Relaxed structures: amorphous Ti35La32Zr18Si15 oxide

A learned potential made each cell by melting and quenching, and DFT then relaxed it at 0 K.

A cell of the glass, with its volume free (La12O64Si5Ti12Zr6), relaxed in r2SCAN+rVV10:
99
Lattice="10.9393 0 0 0 10.9393 0 0 0 10.9393" pbc="T T T"
O 7.043 3.176 0.005
Zr 3.611 6.253 0.166
La 9.426 2.58 0.283
La 5.728 1.074 0.577
O 8.868 4.908 0.733
O 5.133 7.918 0.683
O 3.546 4.241 0.913
O 1.758 6.789 1.006
La 2.157 9.38 1.055
O 9.787 10.836 1.141
La 2.177 2.329 1.164
O 7.182 10.097 1.193
O 6.344 5.201 1.627
O 7.466 7.467 1.629
O 10.008 7.362 1.971
Si 8.457 10.641 1.991
O 4.421 2.17 2.109
O 10.892 2.723 2.061
Ti 5.809 7.098 2.22
O 7.985 1.258 2.297
O 4.089 6.191 2.254
O 2.061 0.273 2.536
Zr 4.845 4.08 2.594
O 2.971 8.546 3.14
La 8.357 5.283 3.162
La 1.894 6.377 3.285
Si 9.671 8.253 3.254
O 8.718 9.635 3.254
O 6.64 3.177 3.414
O 5.674 8.336 3.604
O 1.929 2.644 3.699
O 10.776 4.999 3.715
O 0.225 8.845 3.664
Si 7.688 2.009 3.76
Ti 10.918 3.122 3.822
O 9.057 2.827 4.136
O 5.984 5.735 4.083
Ti 1.807 0.72 4.216
Si 4.149 8.482 4.223
O 3.616 4.504 4.257
O 8.972 7.344 4.399
O 0.078 1.078 4.515
O 7.408 0.81 4.788
O 4.482 9.888 4.971
O 3.806 7.145 5.12
Si 0.643 8.961 5.254
La 7.044 9.572 5.408
O 1.821 10.062 5.422
Ti 4.887 5.542 5.484
Zr 2.545 3.343 5.603
O 1.074 7.418 5.594
O 0.595 3.593 5.725
O 8.258 4.806 5.72
O 2.994 1.361 5.768
O 10.253 9.432 6.067
O 5.497 3.772 6.307
La 10.152 5.941 6.25
La 9.939 1.126 6.595
Ti 3.738 10.597 6.559
Ti 7.251 3.844 6.822
O 3.137 4.815 6.854
O 5.645 6.346 6.955
O 8.223 10.396 7.242
O 5.425 10.778 7.245
O 7.955 2.224 7.273
O 8.254 7.59 7.292
O 3.594 8.918 7.337
La 2.365 7.006 7.738
Ti 9.563 8.92 7.863
O 0.481 2.358 8.147
O 0.334 5.256 8.143
O 10.862 7.759 8.149
O 2.877 0.101 8.285
Ti 6.901 6.716 8.264
O 7.224 4.719 8.431
Zr 7.064 0.694 8.488
O 10.799 10.639 8.456
La 4.594 3.841 8.751
Ti 1.5 1.071 8.992
O 5.923 8.068 8.978
Ti 1.215 4.013 9.095
O 5.58 1.841 9.205
Zr 4.306 9.6 9.236
O 2.562 2.555 9.531
O 2.651 5.294 9.471
O 8.87 9.092 9.701
O 8.636 0.889 9.786
O 3.156 8.038 9.866
O 6.203 10.275 9.856
O 7.872 6.667 9.985
O 5.382 5.543 10.099
Ti 10.223 10.371 10.267
O 0.354 4.055 10.617
O 0.784 0.782 10.653
La 10.451 6.633 10.746
O 0.287 8.957 10.724
Zr 7.042 8.489 10.754
Ti 7.123 4.955 10.876
O 3.732 10.709 10.888

A cell of the glass, with its volume free (La10O63Si5Ti12Zr7), relaxed in r2SCAN+rVV10:
97
Lattice="10.8824 0 0 0 10.8824 0 0 0 10.8824" pbc="T T T"
Zr 6.982 0.612 0.051
O 1.749 6.196 0.139
O 10.122 3.949 0.319
O 6.772 6.261 0.337
Ti 6.115 8.267 0.263
Ti 9.299 8.919 0.288
O 3.463 3.569 0.572
Zr 8.727 5.428 0.582
Ti 2.99 7.475 0.551
Si 3.859 2.024 0.864
La 1.206 0.059 1.158
O 5.47 1.946 1.157
O 7.606 8.569 1.238
O 4.758 7.9 1.385
O 1.997 8.601 1.654
La 5.322 5.306 1.903
O 7.531 0.335 1.985
O 10.061 9.24 1.984
O 7.795 4.303 2.077
O 2.925 1.748 2.243
La 1.239 4.999 2.197
O 9.853 5.843 2.218
O 3.261 6.109 2.265
O 10.844 1.17 2.919
La 6.902 2.063 3.242
Ti 0.444 8.525 3.215
O 1.041 6.926 3.543
O 6.426 6.968 3.456
La 7.684 9.134 3.538
Ti 8.994 4.875 3.594
Si 3.424 2.156 3.732
O 3.968 3.749 3.701
La 3.596 7.934 3.701
O 10.495 3.833 3.919
O 1.725 9.714 3.864
O 4.709 1.28 4.089
O 5.297 9.361 4.256
Ti 10.75 1.968 4.427
O 2.08 2.244 4.626
O 7.375 4.355 4.58
O 8.926 6.432 4.59
O 7.059 0.195 4.823
O 10.305 8.891 4.791
O 8.943 1.912 5.047
O 4.834 5.782 5.122
Si 3.846 4.525 5.201
O 2.404 5.298 5.269
Zr 6.842 6.199 5.252
Ti 5.152 10.634 5.522
O 0.453 0.855 5.919
O 2.446 7.953 5.883
Zr 1.39 9.844 5.91
O 3.316 10.818 5.943
O 7.64 8.105 5.983
Zr 9.726 7.511 6.245
Ti 7.699 1.221 6.266
O 4.004 3.394 6.324
Si 2.121 6.449 6.42
O 5.763 1.347 6.496
Zr 2.407 1.791 6.718
O 0.51 6.284 6.71
O 9.22 5.182 6.891
O 5.584 9.693 7.135
O 1.331 3.368 7.29
O 0.209 8.955 7.265
O 8.332 10.777 7.301
O 7.363 2.805 7.352
O 6.636 5.779 7.414
Ti 10.804 4.426 7.677
Ti 7.865 4.465 7.84
O 2.823 6.202 7.835
O 1.787 0.118 7.898
Zr 7.362 8.952 7.932
Ti 5.427 2.446 8.015
O 9.04 7.843 8.111
O 3.622 2 8.358
La 10.397 0.166 8.517
O 9.774 3.08 8.612
O 5.378 4.104 8.895
La 3.948 10.417 8.962
O 0.477 5.143 9.124
O 5.931 1.232 9.231
La 0.698 7.506 9.206
O 6.218 7.794 9.231
La 2.911 4.396 9.309
Ti 6.009 5.863 9.438
O 7.851 4.877 9.592
O 2.817 8.524 9.944
O 8.189 9.94 9.908
Si 9.88 2.675 10.242
O 4.431 6.048 10.343
O 10.857 9.609 10.333
O 0.219 1.603 10.373
O 8.49 1.899 10.546
O 9.61 7.212 10.738
O 5.583 9.961 10.734
O 3.216 0.834 10.862

A cell of the glass, with its volume free (La12O66Si5Ti13Zr6), relaxed in r2SCAN+rVV10:
102
Lattice="11.1965 0 0 0 11.1965 0 0 0 11.1965" pbc="T T T"
O 5.307 6.844 0.32
O 3.223 5.008 0.405
O 4.558 1.557 0.511
O 5.036 9.347 0.693
O 8.438 11.036 0.741
O 5.641 4.191 1.043
O 10.601 5.757 1.018
O 0.694 8.741 0.982
Ti 10.375 9.751 1.003
O 11.05 0.552 1.169
O 1.843 2.205 1.195
La 7.46 8.573 1.228
Zr 3.696 3.128 1.329
Si 4.524 7.915 1.262
O 2.93 7.782 1.354
O 8.981 3.784 1.738
O 2.597 10.675 1.863
O 8.108 6.176 2.16
Ti 1.283 0.613 2.378
Ti 9.725 5.252 2.504
O 9.387 9.412 2.457
Zr 7.008 4.336 2.577
Ti 1.774 8.91 2.554
O 5.279 7.748 2.678
La 8.762 0.696 2.976
O 7.015 2.388 3.158
O 4.213 2.994 3.243
O 0.593 10.269 3.248
O 0.578 7.531 3.328
O 6.494 10.875 3.376
O 2.758 5.375 3.655
O 11.096 4.782 3.943
Zr 5.465 1.409 4.049
O 1.424 1.636 3.951
O 2.948 8.562 3.974
O 6.027 5.156 4.065
Ti 1.199 6.087 4.231
O 8.652 4.745 4.263
Ti 4.686 8.165 4.406
O 6.907 8.251 4.485
O 9.76 1.866 4.669
O 3.675 0.625 4.808
Zr 4.188 4.675 4.874
Ti 6.91 10.006 5.017
O 8.703 10.437 4.951
Si 2.137 0.945 5.229
La 10.857 9.14 5.252
Zr 9.91 3.606 5.439
La 7.542 6.397 5.529
O 4.601 6.73 5.532
O 4.999 9.552 5.52
O 5.38 2.963 5.585
O 6.388 0.636 5.713
O 1.279 10.868 5.797
O 1.172 6.791 5.887
O 8.033 3.229 6.463
O 9.671 7.337 6.527
O 3.16 4.698 6.568
O 2.28 1.705 6.697
Si 6.43 3.203 6.816
La 8.552 0.816 6.877
O 10.901 4.695 6.944
La 4.448 0.032 7.141
O 10.72 2.074 7.241
O 6.164 4.791 7.167
O 7.203 9.757 7.192
O 10.294 10.466 7.161
La 3.109 7.114 7.441
Ti 11.023 6.425 7.556
Zr 0.609 0.488 7.719
O 0.659 8.335 7.823
O 6.937 7.031 7.874
O 6.137 2.193 8.027
La 1.723 3.675 8.099
O 4.558 9.015 8.269
O 2.311 10.429 8.311
Ti 6.299 8.752 8.413
Si 6.223 5.715 8.517
O 1.504 5.928 8.619
La 9.351 8.91 8.832
O 4.71 6.051 9.002
Si 1.343 9.272 8.967
O 8.591 0.1 9.105
O 10.101 6.419 9.159
O 4.876 0.428 9.393
O 1.368 1.554 9.51
O 0.163 10.167 9.644
O 6.948 5.085 9.8
O 4.362 3.487 9.87
O 2.298 8.377 9.891
Ti 5.451 2.048 9.988
O 7.112 8.875 9.968
O 0.592 3.952 10.452
La 9.284 4.579 10.529
Ti 8.5 1.015 10.59
O 7.155 2.232 10.647
O 9.889 2.242 10.57
Ti 4.875 5.197 10.823
La 3.47 10.555 10.821
Ti 0.544 2.224 10.949
La 1.316 6.499 11.053
O 9.454 8.615 11.153

A cell of the glass, with its volume free (La10O63Si6Ti12Zr6), relaxed in r2SCAN+rVV10:
97
Lattice="10.8217 0 0 0 10.8217 0 0 0 10.8217" pbc="T T T"
O 2.586 5.785 0.035
Si 8.236 6.396 0.09
O 7.272 7.703 0.332
Ti 9.124 2.116 0.427
La 9.013 9.365 0.709
O 3.667 3.223 0.751
O 2.722 0.433 0.868
O 4.954 5.706 0.863
O 0.538 9.944 1.005
O 8.179 0.643 1.078
O 8.211 5.46 1.424
O 4.947 9.936 1.683
Si 1.533 0.029 1.887
O 1.263 4.251 1.874
Zr 3.309 4.929 2.021
O 9.453 2.702 2.138
La 4.613 1.493 2.343
O 2.913 7.097 2.415
La 5.546 7.648 2.379
O 6.305 3.06 2.577
O 0.992 1.281 2.769
O 9.091 7.586 2.755
Si 8.692 5.972 2.881
O 2.054 9.944 3.166
O 3.33 3.212 3.322
Zr 0.198 3.425 3.35
O 4.743 5.469 3.383
O 9.851 10.004 3.544
La 8.155 1.277 3.591
O 9.765 5.069 3.643
O 7.324 9.349 3.642
Ti 6.167 4.333 3.825
O 7.311 5.976 3.781
Ti 2.58 8.198 3.776
Si 8.817 8.783 3.905
O 4.296 8.42 4.28
O 1.087 7.391 4.506
O 5.601 1.292 4.637
Zr 0.766 0.134 4.703
O 10.326 1.797 4.797
O 7.589 3.497 4.888
O 1.185 4.111 4.994
Zr 3.057 3.353 5.276
O 9.128 8.047 5.34
O 5.183 3.881 5.403
O 2.179 1.44 5.543
O 1.962 9.437 5.705
La 5.155 10.062 5.736
O 7.924 1.192 5.934
Ti 0.296 7.954 6.01
Ti 6.481 2.323 6.098
La 8.359 5.573 6.128
O 10.325 10.036 6.241
O 10.682 6.157 6.411
O 2.954 5.062 6.651
O 6.92 9.151 6.729
O 6.245 6.093 6.925
Ti 1.136 4.89 7.024
O 3.937 2.715 7.081
Ti 8.663 9.339 7.131
La 9.882 1.665 7.186
O 4.117 8.426 7.382
O 3.548 0.084 7.46
O 5.988 1.062 7.547
O 1.151 3.07 7.498
O 6.857 3.61 7.504
Zr 4.93 4.666 7.531
Ti 2.616 9.266 7.535
Ti 2.559 1.603 7.585
O 1.199 7.974 7.646
O 9.362 3.97 7.705
O 8.754 7.851 8.018
O 1.007 0.51 8.136
O 8.375 10.781 8.401
La 6.253 7.72 8.577
O 0.977 5.368 8.771
O 4.444 6.127 8.94
Ti 8.16 3.914 9.038
Ti 6.764 0.672 9.059
O 5.042 3.672 9.335
O 2.836 2.11 9.438
O 7.63 5.633 9.599
O 2.381 9.53 9.58
O 10.423 9.504 9.58
O 5.995 9.901 9.61
O 7.761 2.195 9.74
La 0.939 7.396 9.878
Ti 0.833 10.688 9.86
Si 4.233 2.604 10.17
La 1.135 3.672 10.325
O 9.508 3.813 10.385
O 5.109 1.259 10.522
O 10.704 1.451 10.541
Si 4.081 6.343 10.485
O 4.287 7.956 10.689
Zr 4.243 10.013 10.69
O 9.731 7.002 10.803

A cell of the glass, with its volume free (La12O64Si5Ti12Zr6), relaxed in r2SCAN+rVV10:
99
Lattice="11.1578 0 0 0 11.1578 0 0 0 11.1578" pbc="T T T"
O 8.312 6.359 0.038
O 1.704 10.693 0.082
O 2.218 5.123 0.374
Zr 9.167 9.004 0.4
Ti 0.327 0.504 0.477
Ti 1.283 6.67 0.6
O 9.789 10.885 0.724
O 4.585 2.907 0.932
O 6.665 0.508 1.167
O 0.383 2.264 1.19
O 9.515 4.548 1.242
O 10.603 7.755 1.273
La 8.709 2.011 1.354
O 2.251 7.918 1.457
Ti 4.97 0.991 1.623
O 5.297 6.059 1.761
La 4.442 8.386 1.863
O 8.069 8.251 1.963
O 4.117 10.717 2.091
Zr 9.14 6.412 2.306
La 3.14 4.364 2.376
O 0.821 6.036 2.534
O 0.581 0.014 2.704
O 2.705 1.937 2.771
Ti 0.918 1.878 2.96
O 7.395 2.955 3.043
La 0.861 8.724 3.237
O 9.954 1.868 3.329
O 5.236 1.507 3.47
O 7.526 6.292 3.52
O 1.106 3.738 3.644
O 5.123 4.179 3.689
Ti 5.668 6.011 3.699
O 3.869 6.727 3.747
O 8.657 10.48 3.713
Si 0.371 5.135 3.786
Si 6.035 2.841 3.919
O 9.909 5.081 3.931
O 9.835 7.67 3.882
O 5.853 8.486 3.931
Zr 7.861 8.679 3.99
Ti 10.102 0.247 4.347
O 2.98 9.167 4.265
La 3.36 0.303 4.599
O 0.92 1.394 4.926
La 8.786 3.133 5.12
O 11.123 9.975 5.088
O 0.733 5.919 5.18
Zr 4.336 8.034 5.434
O 6.391 2.862 5.487
O 5.541 6.255 5.548
Zr 9.718 6.674 5.735
O 9.413 1.004 5.807
O 8.253 8.054 5.912
O 8.461 5.178 6.187
O 4.628 10.132 6.206
O 3.131 4.488 6.309
Si 1.159 1.672 6.523
Ti 2.03 5.79 6.6
O 2.741 1.368 6.749
O 11.087 7.843 6.741
O 2.963 7.353 6.83
Ti 10.973 9.744 6.958
La 5.314 4.458 7.08
O 0.482 0.355 7.297
O 0.371 2.871 7.286
O 8.293 3.081 7.548
O 5.561 8.197 7.509
Si 5.084 9.75 7.724
O 9.355 10.033 7.662
O 9.59 6.388 8.025
Ti 8.506 4.822 8.059
O 1.107 5.568 8.139
La 9.451 1.22 8.267
La 7.855 8.263 8.318
O 0.894 9.299 8.438
O 7.017 5.694 8.54
O 6.238 10.63 8.454
O 3.793 9.533 8.701
Zr 0.18 7.403 8.818
O 4.187 5.898 8.872
La 2.195 0.048 9.05
Ti 3.653 7.565 9.188
O 5.506 3.51 9.406
La 0.891 3.717 9.641
O 2.763 2.436 9.654
O 9.317 4.118 9.775
O 9.83 8.361 9.802
O 0.074 1.292 9.938
O 1.938 7.398 10.019
O 7.92 1.172 10.135
Ti 4.419 2.463 10.316
Ti 6.658 11.137 10.345
O 4.815 0.678 10.583
O 10.96 5.895 10.554
O 4.734 7.734 10.62
O 7.403 9.471 10.554
La 5.814 5.629 10.68
Si 9.485 5.255 10.921

A cell of the glass, with its volume free (La10O63Si5Ti12Zr7), relaxed in r2SCAN+rVV10:
97
Lattice="10.919 0 0 0 10.919 0 0 0 10.919" pbc="T T T"
O 8.543 3.851 0.146
La 0.441 8.123 0.107
Si 7.217 0.392 0.247
O 9.222 7.146 0.31
O 3.012 0.649 0.405
O 0.007 2.059 0.513
O 3.278 5.181 0.782
Ti 3.2 9.779 0.835
La 4.353 2.684 0.891
O 4.925 9.404 0.92
O 6.566 7.397 1.038
O 6.46 1.515 1.144
O 5.911 4.632 1.139
Ti 4.854 6.039 1.235
O 7.829 10.137 1.207
O 0.575 5.793 1.316
Zr 9.972 0.43 1.407
Zr 8.318 8.138 1.723
O 10.117 9.25 1.949
O 2.008 9.088 2.048
La 8.03 4.152 2.301
O 8.648 1.537 2.75
O 3.324 3.056 2.755
O 9.12 6.424 2.831
O 0.407 0.548 2.899
Ti 6.626 1.383 3.125
Ti 0.07 5.641 3.09
O 4.732 6.488 3.074
O 4.864 0.657 3.187
O 10.249 3.994 3.254
O 1.839 5.174 3.585
Zr 0.598 9.483 3.573
O 6.425 3.018 3.689
O 7.571 8.328 3.74
O 4.437 8.853 3.848
Si 2.668 3.797 3.944
O 0.429 7.408 3.959
Ti 5.756 7.579 4.255
O 6.791 0.297 4.62
La 10.349 1.872 4.551
O 7.077 5.894 4.566
Ti 8.56 6.848 4.601
Ti 4.944 10.437 4.627
O 9.91 10.122 4.731
O 1.631 2.857 4.803
La 2.775 7.083 4.784
O 1.944 9.424 5.077
O 3.541 4.359 5.228
O 9.897 5.68 5.288
O 6.123 9.068 5.632
Zr 8.095 10.023 5.564
O 4.993 6.887 5.81
O 8.353 3.72 6.127
La 5.775 4.549 6.121
O 3.961 10.873 6.102
O 8.56 7.951 6.158
O 8.814 1.108 6.434
Ti 1.793 3.961 6.401
O 10.87 3.516 6.545
Si 9.688 4.624 6.528
O 1.628 5.722 6.554
Ti 2.21 10.033 6.923
O 6.396 2.252 6.969
Si 8.004 2.374 7.099
La 0.006 7.542 7.062
O 0.465 10.124 7.166
Zr 6.56 7.993 7.439
O 2.467 8.237 7.388
O 7.511 9.98 7.506
O 2.773 2.977 7.576
O 6.766 6.006 7.688
O 9.646 5.579 7.803
La 5.081 0.58 8.145
O 2.66 0.224 8.455
O 3.831 5.157 8.547
O 8.496 2.839 8.557
O 4.954 8.634 8.565
La 9.539 10.552 8.678
O 10.835 1.656 8.859
Si 3.504 3.609 8.892
Zr 3.349 7.198 8.968
O 10.254 8.357 8.959
O 4.755 2.681 9.311
O 7.314 8.058 9.41
La 8.231 5.781 9.647
O 1.611 6.365 9.718
Zr 1.474 1.111 9.945
O 10.87 4.308 9.966
O 6.325 10.656 10
Ti 9.786 2.831 10.093
O 2.402 3.27 10.116
O 2.719 8.747 10.309
O 4.767 6.951 10.421
Ti 5.849 8.506 10.445
O 8.642 1.01 10.616
O 0.254 10.526 10.662
Ti 1.456 4.948 10.832
